Relaxed crystal structures

TlInP2Se6 (P-1), relaxed in r2SCAN:
{"group": "P-1", "cell": {"a": 6.533, "b": 7.84, "c": 12.263, "alpha": 101.49, "beta": 93.66, "gamma": 111.79}, "sites": [["Tl", "2i", 0.1768, 0.3148, 0.0374], ["In", "2i", 0.2922, 0.0699, 0.5909], ["P", "2i", 0.0799, 0.6677, 0.2937], ["P", "2i", 0.1993, 0.9491, 0.246], ["Se", "2i", 0.0421, 0.2735, 0.5407], ["Se", "2i", 0.0928, 0.9781, 0.7711], ["Se", "2i", 0.1805, 0.5385, 0.8337], ["Se", "2i", 0.3262, 0.9204, 0.0901], ["Se", "2i", 0.3693, 0.5924, 0.3126], ["Se", "2i", 0.463, 0.1494, 0.3898]]}

InAl4P5 (I-4), relaxed in r2SCAN:
{"group": "I-4", "cell": {"a": 8.783, "c": 5.561}, "sites": [["In", "2a", 0, 0, 0], ["Al", "8g", 0.1966, 0.4006, 0.0007], ["P", "8g", 0.1063, 0.2099, 0.2667], ["P", "2d", 0, 0.5, 0.75]]}

InAl4P5 (R3m), relaxed in r2SCAN:
{"group": "R3m", "cell": {"a": 3.931, "c": 48.244}, "sites": [["In", "3a", 0, 0, 0], ["Al", "3a", 0, 0, 0.4019], ["Al", "3a", 0, 0, 0.8003], ["Al", "3a", 0, 0, 0.1988], ["Al", "3a", 0, 0, 0.5971], ["P", "3a", 0, 0, 0.0529], ["P", "3a", 0, 0, 0.4511], ["P", "3a", 0, 0, 0.8495], ["P", "3a", 0, 0, 0.248], ["P", "3a", 0, 0, 0.6458]]}

Ca2InGa3P4 (P3m1), relaxed in LDA:
{"group": "P3m1", "cell": {"a": 3.829, "c": 16.336}, "sites": [["Ca", "1a", 0, 0, 0], ["Ca", "1a", 0, 0, 0.5119], ["P", "1b", "1/3", "2/3", 0.1072], ["In", "1c", "2/3", "1/3", 0.1832], ["Ga", "1c", "2/3", "1/3", 0.3409], ["P", "1b", "1/3", "2/3", 0.3994], ["P", "1c", "2/3", "1/3", 0.6223], ["Ga", "1b", "1/3", "2/3", 0.6815], ["Ga", "1b", "1/3", "2/3", 0.8292], ["P", "1c", "2/3", "1/3", 0.8874]]}

Ca2InAl3P4 (P3m1), relaxed in r2SCAN:
{"group": "P3m1", "cell": {"a": 3.883, "c": 16.96}, "sites": [["Ca", "1a", 0, 0, 0], ["Ca", "1a", 0, 0, 0.5085], ["P", "1b", "1/3", "2/3", 0.1055], ["In", "1c", "2/3", "1/3", 0.1803], ["Al", "1c", "2/3", "1/3", 0.3379], ["P", "1b", "1/3", "2/3", 0.3945], ["P", "1c", "2/3", "1/3", 0.6175], ["Al", "1b", "1/3", "2/3", 0.6769], ["Al", "1b", "1/3", "2/3", 0.8294], ["P", "1c", "2/3", "1/3", 0.886]]}

CaInAlP2 (P63mc), relaxed in r2SCAN:
{"group": "P6_3mc", "cell": {"a": 3.933, "c": 17.156}, "sites": [["Ca", "2a", 0, 0, 0], ["P", "2b", "1/3", "2/3", 0.1012], ["In", "2b", "2/3", "1/3", 0.1754], ["Al", "2b", "2/3", "1/3", 0.3314], ["P", "2b", "1/3", "2/3", 0.3849]]}
